Relaxed structures from a DFT study of SiMe3Cl adsorbed on GaN(0001), with OH on three in four of the top Ga atoms and H2O on the rest

They can include metastable forms and reference structures, such as a clean host or a free molecule. Learned potentials proposed many of the starting structures, and made any amorphous part.

A slab (C3ClGa48H33N48O12Si), relaxed in r2SCAN+rVV10 with the first 57 atoms held:
146
Lattice="11.0056 0 0 -5.5028 9.5311 0 0 0 33" pbc="T T F"
H 1.828 0.011 5
H -0.904 1.588 5.001
H 1.827 3.166 5.001
H 7.331 3.188 5
H 4.599 4.765 5.001
H 7.33 6.343 5
H 1.828 6.365 5.001
H -0.904 7.942 5.001
H 1.827 9.52 5.001
N 7.339 0.003 6.021
N 4.586 1.588 5.954
N 10.085 1.588 6.021
N 1.836 3.18 6.021
N 7.339 3.174 6.02
N -0.917 4.766 5.954
N 4.582 4.765 6.021
N -3.667 6.357 6.02
N 1.836 6.351 6.021
N -0.921 7.942 6.021
N 4.586 7.942 5.954
N -3.667 9.528 6.02
Ga 3.708 0.068 6.604
Ga 0.917 1.588 6.64
Ga 6.341 1.589 6.604
Ga 3.708 3.109 6.604
Ga -1.795 3.245 6.604
Ga 0.839 4.766 6.604
Ga 6.42 4.765 6.64
Ga -1.795 6.286 6.604
Ga 3.708 6.422 6.604
Ga 0.917 7.942 6.64
Ga 6.342 7.943 6.604
Ga 3.708 9.463 6.603
N 3.668 0 8.56
N 9.171 0 8.56
N 0.917 1.589 8.56
N 6.42 1.589 8.56
N -1.834 3.177 8.56
N 3.668 3.177 8.56
N 0.917 4.766 8.56
N 6.42 4.766 8.56
N -1.834 6.354 8.56
N 3.668 6.354 8.56
N -4.586 7.943 8.56
N 0.917 7.943 8.56
Ga 1.834 0 9.198
Ga 7.337 0 9.198
Ga -0.917 1.589 9.198
Ga 4.586 1.589 9.198
Ga 1.834 3.177 9.198
Ga 7.337 3.177 9.198
Ga -0.917 4.766 9.198
Ga 4.586 4.766 9.198
Ga -3.668 6.354 9.198
Ga 1.834 6.354 9.198
Ga -0.917 7.943 9.198
Ga 4.586 7.943 9.198
N 4.583 1.593 11.143
N 10.087 1.588 11.148
N 1.832 3.171 11.141
N 7.341 3.172 11.139
N -0.915 4.768 11.142
N 4.588 4.773 11.14
N 7.336 6.345 11.132
N 1.835 6.35 11.138
N -0.915 7.94 11.139
N 4.58 7.965 11.147
N -3.662 9.527 11.132
N 1.829 9.527 11.151
Ga 9.158 0.017 11.818
Ga 0.918 1.574 11.782
Ga 6.414 1.589 11.793
Ga -1.829 3.183 11.797
Ga 3.669 3.182 11.778
Ga 0.915 4.763 11.789
Ga 6.427 4.757 11.781
Ga -1.838 6.353 11.792
Ga 3.67 6.371 11.773
Ga -4.58 7.937 11.77
Ga 0.914 7.931 11.798
Ga -1.829 9.529 11.792
N 3.685 0 13.731
N 0.931 1.565 13.714
N 6.407 1.593 13.736
N -1.828 3.187 13.739
N 3.67 3.204 13.734
N 6.425 4.743 13.719
N 0.922 4.752 13.739
N -1.852 6.348 13.729
N 3.687 6.389 13.717
N -4.578 7.932 13.697
N 0.912 7.905 13.732
N 9.142 0.033 13.807
Ga 1.835 3.163 14.303
Ga 4.601 4.786 14.298
Ga 4.608 7.974 14.317
Ga -0.892 1.62 14.408
Ga 4.583 1.597 14.388
Ga 7.346 3.163 14.371
Ga -0.922 4.778 14.398
Ga 1.853 6.338 14.379
Ga 7.33 6.348 14.376
Ga -0.932 7.927 14.383
Ga -3.646 9.513 14.366
Ga 1.772 9.514 14.392
O 4.213 1.795 16.17
O -0.509 1.919 16.183
O 1.895 2.892 16.219
O -0.815 5.053 16.208
O 4.644 5.101 16.204
O 2.227 6.187 16.179
O 7.028 6.276 16.196
O -0.946 7.958 16.221
O 4.939 8.129 16.198
O -3.806 9.319 16.199
O 1.405 9.475 16.2
H 5.889 8.529 16.328
H 1.066 2.36 16.436
H 2.744 2.372 16.423
H 3.804 5.599 16.43
H 5.488 5.625 16.401
H 0.745 8.779 16.401
H -0.983 7.042 16.542
H -3.037 8.832 16.536
Cl 7.395 3.118 16.573
H 7.626 5.632 16.6
H -0.923 4.213 16.673
H 1.483 5.792 16.654
H 4.808 1.32 16.759
H 9.928 1.45 16.817
H 4.304 8.677 16.779
H 8.052 0.045 17.124
O 8.945 0.066 17.637
H 2.273 7.117 19.03
H 5.287 7.753 19.238
H 1.071 8.391 19.243
Si 3.367 9.314 19.284
H -5.177 9.418 19.451
C 2.048 8.033 19.581
C 5.061 8.696 19.742
H 7.506 1.778 19.789
H 9.225 2.142 19.93
C 8.465 1.385 20.137
H 1.958 7.779 20.64
H 5.153 8.53 20.818
H 8.403 1.262 21.221
